Relaxed structures: R-3m B6As(10-11) on Imma Zn2SnO4(100) [spinel (110)]

2 cells of B6As(10-11) on 1 of Zn2SnO4(100), with [1-210] along [010]; the film is strained by +1.7% and −0.2% in the plane and −0.4% along its normal. The learned potential PET-MAD placed the film on the substrate, for up to three pairs of terminations. DFT then relaxed up to 6 Å on each side of the interface, with the rest of the substrate held and the rest of the film rigid, and the same atoms of each slab alone.

The interface (16 As, 96 B, 64 O, 16 Sn and 32 Zn atoms), relaxed in r2SCAN+rVV10:
224
Lattice="6.236 0 0 0 8.6596 0 0 0 57.6" pbc="T T F"
O 4.678 8.449 7.058
O 1.559 8.485 7.101
Zn 4.679 6.546 7.262
Sn 0.044 0.073 8.336
Sn 3.076 0.074 8.334
O 3.232 6.504 8.48
O 6.124 6.5 8.481
O 0.079 2.069 8.567
O 3.04 2.07 8.567
Zn 1.561 5.753 8.849
Zn 4.679 2.835 8.927
O 4.678 8.624 9.812
Zn 1.561 2.143 9.921
O 1.56 8.603 9.855
O 1.56 4.321 10.139
O 4.676 4.372 10.139
Zn 4.676 6.604 10.084
Zn 4.676 1.171 11.451
O 0.1 2.283 11.513
O 3.015 2.283 11.514
Sn 3.12 4.318 11.532
Sn 6.234 4.318 11.531
O 3.209 6.367 11.515
O 6.143 6.367 11.514
Zn 1.559 7.493 11.486
O 1.559 4.324 12.914
O 4.677 4.335 12.914
Zn 1.559 2.165 13.011
Zn 4.677 6.495 13.011
O 1.559 0.006 13.108
O 4.677 8.654 13.108
Sn 0 0 14.507
Sn 3.118 0 14.507
O 0.106 2.038 14.507
O 3.013 2.038 14.507
Zn 4.677 3.108 14.507
Zn 1.559 5.552 14.507
O 3.224 6.622 14.507
O 6.13 6.622 14.507
O 1.559 0.006 15.906
O 4.677 8.654 15.906
Zn 1.559 2.165 16.003
Zn 4.677 6.495 16.003
O 1.559 4.324 16.1
O 4.677 4.335 16.1
Zn 4.677 1.222 17.499
O 0.106 2.292 17.499
O 3.013 2.292 17.499
Sn 0 4.33 17.499
Sn 3.118 4.33 17.499
O 3.224 6.368 17.499
O 6.13 6.368 17.499
Zn 1.559 7.438 17.499
O 1.559 4.324 18.898
O 4.677 4.335 18.898
Zn 1.559 2.165 18.995
Zn 4.677 6.495 18.995
O 1.559 0.006 19.092
O 4.677 8.654 19.092
Sn 0 0 20.491
Sn 3.118 0 20.491
O 0.106 2.038 20.491
O 3.013 2.038 20.491
Zn 4.677 3.108 20.491
Zn 1.559 5.552 20.491
O 3.224 6.622 20.491
O 6.13 6.622 20.491
O 1.559 0.006 21.89
O 4.677 8.654 21.89
Zn 1.559 2.165 21.987
Zn 4.677 6.495 21.987
O 1.559 4.324 22.084
O 4.677 4.335 22.084
Zn 4.677 1.222 23.483
O 0.106 2.292 23.483
O 3.013 2.292 23.483
Sn 0 4.33 23.483
Sn 3.118 4.33 23.483
O 3.224 6.368 23.483
O 6.13 6.368 23.483
Zn 1.559 7.438 23.483
O 1.559 4.324 24.883
O 4.677 4.335 24.883
Zn 1.559 2.165 24.979
Zn 4.677 6.495 24.979
O 1.559 0.006 25.076
O 4.677 8.654 25.076
O 0.098 2.035 26.439
O 3.02 2.035 26.439
Zn 1.559 5.558 26.448
Sn 3.127 0.003 26.47
Sn 6.227 0.003 26.47
Zn 4.677 3.107 26.473
O 3.223 6.633 26.492
O 6.131 6.633 26.492
O 1.559 0.025 27.872
O 4.677 0.015 27.889
Zn 1.559 2.229 27.862
O 1.559 4.299 28.04
O 4.677 4.318 28.066
Zn 4.677 6.578 28.103
Zn 1.559 7.166 29.09
O 0.089 2.278 29.387
O 3.029 2.277 29.387
Sn 3.14 4.317 29.434
Sn 6.214 4.317 29.434
O 3.197 6.316 29.435
O 6.157 6.316 29.435
Zn 4.677 1.085 29.671
Zn 1.559 1.846 30.632
O 1.559 4.401 30.807
O 4.677 4.054 30.866
As 4.677 8.374 31.909
As 1.559 5.755 32.154
B 4.677 4.367 32.266
B 1.559 1.138 32.44
B 4.677 6.23 32.728
B 1.559 8.018 32.711
B 0.115 0.321 33.032
B 3.004 0.321 33.031
B 3.287 5.152 33.052
B 6.067 5.153 33.052
B 3.7 3.429 33.662
B 5.655 3.43 33.662
B 0.586 1.989 33.753
B 2.532 1.989 33.753
B 0.569 7.655 34.119
B 2.55 7.655 34.119
B 3.744 6.416 34.207
B 5.61 6.417 34.208
B 0.148 0.566 34.786
B 2.97 0.566 34.785
B 3.281 4.824 34.771
B 6.073 4.825 34.771
B 4.678 3.861 35.146
B 1.56 1.44 35.427
B 1.56 8.341 35.378
B 4.677 5.634 35.557
As 4.676 0.573 35.848
As 1.559 4.866 35.83
As 4.678 2.727 36.818
As 1.56 7.054 36.891
B 1.559 1.88 37.185
B 4.677 6.21 37.185
B 1.562 3.675 37.428
B 4.679 8.005 37.428
B 0.179 2.731 37.889
B 2.944 2.747 37.892
B 3.297 7.06 37.889
B 6.062 7.077 37.892
B 0.601 1.205 38.686
B 2.514 1.208 38.684
B 3.719 5.535 38.686
B 5.632 5.538 38.684
B 0.6 4.227 38.827
B 2.516 4.233 38.828
B 3.718 8.557 38.827
B 5.634 8.562 38.828
B 0.175 2.689 39.623
B 2.939 2.704 39.624
B 3.293 7.019 39.623
B 6.058 7.034 39.624
B 1.555 1.761 40.086
B 4.673 6.091 40.086
B 1.556 3.557 40.329
B 4.674 7.887 40.329
As 4.675 2.718 40.66
As 1.557 7.048 40.66
As 1.559 0.556 41.682
As 4.677 4.886 41.682
B 1.559 4.048 42.013
B 4.677 8.377 42.013
B 4.679 1.513 42.257
B 1.562 5.843 42.257
B 3.297 0.568 42.718
B 6.062 0.585 42.72
B 0.179 4.898 42.718
B 2.944 4.915 42.72
B 0.601 3.372 43.515
B 2.514 3.376 43.512
B 3.719 7.702 43.515
B 5.632 7.705 43.512
B 3.718 2.065 43.655
B 5.634 2.07 43.657
B 0.6 6.395 43.655
B 2.516 6.4 43.657
B 3.293 0.527 44.451
B 6.058 0.541 44.452
B 0.175 4.856 44.451
B 2.939 4.871 44.452
B 1.555 3.929 44.914
B 4.673 8.258 44.914
B 4.674 1.395 45.157
B 1.556 5.725 45.157
As 1.557 0.556 45.489
As 4.675 4.886 45.489
As 1.559 2.721 46.487
As 4.677 7.051 46.487
B 4.676 1.903 46.864
B 1.558 6.233 46.864
B 4.675 3.675 47.083
B 1.557 8.005 47.083
B 3.265 2.753 47.544
B 6.089 2.754 47.543
B 0.147 7.083 47.544
B 2.971 7.084 47.543
B 3.711 1.234 48.363
B 5.64 1.234 48.361
B 3.654 4.252 48.441
B 5.698 4.253 48.442
B 0.593 5.564 48.363
B 2.522 5.563 48.361
B 0.536 8.582 48.441
B 2.58 8.582 48.442
B 3.196 2.729 49.31
B 6.159 2.731 49.31
B 0.077 7.059 49.31
B 3.041 7.061 49.31
B 4.678 1.93 49.642
B 1.56 6.259 49.642
B 4.677 3.595 49.723
B 1.56 7.925 49.723
As 1.56 2.491 50.554
As 4.678 6.821 50.554

The strained slab of R-3m B6As(10-11) alone (16 As and 96 B atoms), relaxed in r2SCAN+rVV10:
112
Lattice="6.236 0 0 0 8.6596 0 0 0 32" pbc="T T F"
As 4.676 1.464 6.603
As 1.558 3.901 6.613
B 1.558 0.085 7.403
B 4.676 5.286 7.433
B 1.557 1.868 7.515
B 4.676 3.495 7.478
B 0.074 0.837 7.795
B 3.041 0.837 7.795
B 3.193 4.552 7.785
B 6.158 4.552 7.785
B 3.697 6.286 8.54
B 5.654 6.287 8.54
B 0.539 7.74 8.462
B 2.576 7.74 8.462
B 3.685 3.295 8.938
B 5.666 3.295 8.938
B 0.615 2.057 9.01
B 2.5 2.057 9.01
B 0.14 0.473 9.556
B 2.975 0.473 9.555
B 3.26 4.871 9.566
B 6.091 4.871 9.566
B 1.558 8.167 9.942
B 4.676 4.018 10.169
B 4.676 5.754 10.219
B 1.558 1.262 10.331
As 4.675 0.519 10.625
As 1.557 4.89 10.631
As 1.559 7.036 11.609
As 4.677 2.715 11.67
B 1.558 1.865 11.969
B 4.676 6.195 11.969
B 1.56 3.66 12.212
B 4.678 7.99 12.212
B 0.177 2.715 12.674
B 2.942 2.732 12.676
B 3.295 7.045 12.674
B 6.06 7.062 12.676
B 0.599 1.19 13.47
B 2.512 1.193 13.468
B 3.717 5.519 13.47
B 5.63 5.523 13.468
B 0.598 4.212 13.611
B 2.514 4.218 13.612
B 3.716 8.542 13.611
B 5.632 8.547 13.612
B 0.173 2.674 14.407
B 2.938 2.689 14.408
B 3.291 7.004 14.407
B 6.056 7.019 14.408
B 1.553 1.746 14.87
B 4.671 6.076 14.87
B 1.554 3.542 15.113
B 4.673 7.872 15.113
As 4.673 2.703 15.445
As 1.555 7.033 15.445
As 1.557 0.541 16.466
As 4.675 4.871 16.466
B 1.558 4.032 16.798
B 4.676 8.362 16.798
B 4.678 1.498 17.041
B 1.56 5.827 17.041
B 3.295 0.553 17.502
B 6.06 0.57 17.504
B 0.177 4.883 17.502
B 2.942 4.9 17.504
B 0.599 3.357 18.299
B 2.512 3.36 18.297
B 3.717 7.687 18.299
B 5.63 7.69 18.297
B 3.716 2.05 18.439
B 5.632 2.055 18.441
B 0.598 6.38 18.439
B 2.514 6.385 18.441
B 3.291 0.511 19.235
B 6.056 0.526 19.237
B 0.173 4.841 19.235
B 2.938 4.856 19.237
B 1.553 3.913 19.699
B 4.671 8.243 19.699
B 4.673 1.38 19.941
B 1.554 5.709 19.941
As 1.555 0.54 20.273
As 4.673 4.87 20.273
As 1.558 2.706 21.272
As 4.676 7.036 21.272
B 4.674 1.888 21.648
B 1.556 6.218 21.648
B 4.674 3.66 21.867
B 1.556 7.99 21.867
B 3.263 2.738 22.328
B 6.087 2.739 22.327
B 0.145 7.068 22.328
B 2.969 7.069 22.327
B 3.709 1.219 23.147
B 5.638 1.218 23.145
B 0.591 5.549 23.147
B 2.52 5.548 23.145
B 3.652 4.237 23.225
B 5.696 4.237 23.226
B 0.534 8.567 23.225
B 2.578 8.567 23.226
B 3.194 2.714 24.095
B 6.157 2.716 24.094
B 0.076 7.044 24.095
B 3.039 7.046 24.094
B 4.676 1.914 24.426
B 1.558 6.244 24.426
B 4.676 3.58 24.507
B 1.558 7.909 24.507
As 1.558 2.476 25.339
As 4.676 6.806 25.339

The interface (16 As, 96 B, 64 O, 16 Sn and 32 Zn atoms), relaxed in r2SCAN+rVV10:
224
Lattice="6.236 0 0 0 8.6596 0 0 0 57.6" pbc="T T F"
O 6.038 6.796 6.809
O 0.669 1.798 7.003
Sn 0.138 8.655 7.442
Zn 0.736 5.498 7.598
O 4.754 8.602 8.601
Zn 1.648 1.905 8.684
O 1.516 4.312 8.726
O 1.656 8.512 8.705
O 4.718 4.628 8.793
Zn 4.628 6.718 8.894
O 3.034 2.311 10.036
Zn 4.685 1.179 10.103
Sn 3.134 4.346 10.089
O 0.119 2.265 10.156
Sn 6.201 4.283 10.208
O 6.176 6.345 10.239
O 3.19 6.373 10.239
Zn 1.556 7.447 10.266
O 1.583 4.298 11.538
O 4.642 4.304 11.581
Zn 1.571 2.182 11.67
Zn 4.68 6.451 11.717
O 1.563 0.047 11.804
O 4.673 8.648 11.773
Sn 0 0 13.171
Sn 3.118 0 13.171
O 0.106 2.038 13.171
O 3.013 2.038 13.171
Zn 4.677 3.108 13.171
Zn 1.559 5.552 13.171
O 3.224 6.622 13.171
O 6.13 6.622 13.171
O 1.559 0.006 14.57
O 4.677 8.654 14.57
Zn 1.559 2.165 14.667
Zn 4.677 6.495 14.667
O 1.559 4.324 14.764
O 4.677 4.335 14.764
Zn 4.677 1.222 16.163
O 0.106 2.292 16.163
O 3.013 2.292 16.163
Sn 0 4.33 16.163
Sn 3.118 4.33 16.163
O 3.224 6.368 16.163
O 6.13 6.368 16.163
Zn 1.559 7.438 16.163
O 1.559 4.324 17.562
O 4.677 4.335 17.562
Zn 1.559 2.165 17.659
Zn 4.677 6.495 17.659
O 1.559 0.006 17.756
O 4.677 8.654 17.756
Sn 0 0 19.155
Sn 3.118 0 19.155
O 0.106 2.038 19.155
O 3.013 2.038 19.155
Zn 4.677 3.108 19.155
Zn 1.559 5.552 19.155
O 3.224 6.622 19.155
O 6.13 6.622 19.155
O 1.559 0.006 20.554
O 4.677 8.654 20.554
Zn 1.559 2.165 20.651
O 1.559 4.324 20.748
O 4.677 4.335 20.748
Zn 4.677 6.495 20.651
Zn 4.677 1.222 22.147
O 0.106 2.292 22.147
O 3.013 2.292 22.147
Sn 0 4.33 22.147
Sn 3.118 4.33 22.147
O 3.224 6.368 22.147
O 6.13 6.368 22.147
Zn 1.559 7.438 22.147
O 1.559 4.324 23.547
O 4.677 4.335 23.547
Zn 1.559 2.165 23.643
Zn 4.677 6.495 23.643
O 1.559 0.006 23.74
O 4.677 8.654 23.74
Sn 0 0 25.14
Sn 3.118 0 25.14
O 0.106 2.038 25.14
O 3.013 2.038 25.14
Zn 4.677 3.108 25.14
Zn 1.559 5.552 25.14
O 3.224 6.622 25.14
O 6.13 6.622 25.14
O 1.564 0.022 26.507
O 4.673 8.598 26.517
Zn 1.555 2.297 26.554
Zn 4.647 6.471 26.718
O 1.552 4.376 26.772
O 4.674 4.364 26.786
Zn 4.615 1.248 27.948
Zn 1.69 7.361 27.937
O 2.977 2.26 28.038
O 0.037 2.248 28.06
Sn 6.225 4.36 28.19
O 3.266 6.34 28.236
Sn 3.128 4.328 28.293
O 6.2 6.429 28.254
Zn 1.485 1.995 29.367
O 1.5 4.068 29.504
O 4.731 3.993 29.553
O 1.45 8.616 29.592
O 4.665 0.272 29.728
Zn 5.931 7.38 29.956
Zn 5.222 2.361 30.55
Sn 3.026 8.642 30.799
O 2.909 2.132 30.992
O 2.836 4.949 31.777
As 5.918 6.244 32.176
As 2.782 3.261 32.352
B 5.878 2.195 32.528
B 2.823 7.723 32.755
B 2.817 5.884 32.869
B 5.901 4.078 32.958
B 1.017 2.982 33.28
B 4.532 2.994 33.332
B 1.359 6.89 33.271
B 4.261 6.888 33.305
B 0.637 1.307 33.923
B 4.941 1.315 33.949
B 1.815 8.549 34.032
B 3.781 8.551 34.058
B 1.835 5.556 34.332
B 0.632 4.306 34.42
B 4.965 4.31 34.442
B 3.773 5.559 34.351
B 1.075 2.718 35.017
B 4.521 2.725 35.05
B 1.393 7.113 35.027
B 4.206 7.114 35.048
B 5.918 1.76 35.418
B 2.797 6.235 35.619
B 2.798 7.995 35.696
B 5.922 3.541 35.8
As 2.793 2.771 36.088
As 5.92 7.128 36.097
As 5.92 0.619 37.079
As 2.797 4.959 37.14
B 5.917 4.112 37.438
B 2.799 8.442 37.438
B 2.801 1.577 37.682
B 5.919 5.907 37.682
B 1.418 0.632 38.143
B 4.183 0.649 38.145
B 1.065 4.979 38.145
B 4.536 4.962 38.143
B 0.636 3.44 38.937
B 4.958 3.437 38.94
B 1.84 7.766 38.94
B 3.754 7.77 38.937
B 1.84 2.129 39.08
B 3.755 2.135 39.081
B 0.637 6.464 39.081
B 4.958 6.459 39.08
B 1.414 0.591 39.876
B 4.179 0.606 39.877
B 1.061 4.936 39.877
B 4.532 4.921 39.876
B 5.913 3.993 40.339
B 2.795 8.323 40.339
B 2.796 1.459 40.582
B 5.914 5.789 40.582
As 5.915 0.62 40.914
As 2.797 4.95 40.914
As 5.917 2.788 41.935
As 2.799 7.118 41.935
B 2.799 1.949 42.267
B 5.917 6.279 42.267
B 2.801 3.745 42.51
B 5.919 8.074 42.51
B 1.418 2.8 42.971
B 4.183 2.817 42.974
B 1.065 7.146 42.974
B 4.536 7.13 42.971
B 1.84 1.274 43.768
B 3.754 1.277 43.766
B 0.636 5.607 43.766
B 4.958 5.604 43.768
B 1.84 4.297 43.908
B 3.755 4.302 43.91
B 0.637 8.632 43.91
B 4.958 8.627 43.908
B 1.414 2.758 44.705
B 4.179 2.773 44.706
B 1.061 7.103 44.706
B 4.532 7.088 44.705
B 2.795 1.831 45.168
B 5.913 6.16 45.168
B 2.796 3.627 45.411
B 5.914 7.956 45.411
As 5.915 2.787 45.742
As 2.797 7.117 45.742
As 2.799 0.623 46.741
As 5.917 4.953 46.741
B 2.797 4.135 47.118
B 5.915 8.465 47.118
B 5.915 1.577 47.336
B 2.797 5.907 47.336
B 1.093 0.656 47.796
B 4.505 0.655 47.797
B 1.387 4.985 47.797
B 4.211 4.986 47.796
B 1.832 3.466 48.616
B 3.762 3.465 48.614
B 0.644 7.795 48.614
B 4.95 7.795 48.616
B 0.702 2.155 48.695
B 4.893 2.154 48.694
B 1.775 6.484 48.694
B 3.82 6.484 48.695
B 1.163 0.633 49.564
B 4.435 0.631 49.564
B 1.317 4.961 49.564
B 4.28 4.963 49.564
B 2.8 4.161 49.895
B 5.918 8.491 49.895
B 5.917 1.497 49.977
B 2.799 5.827 49.977
As 2.799 0.393 50.808
As 5.917 4.723 50.808
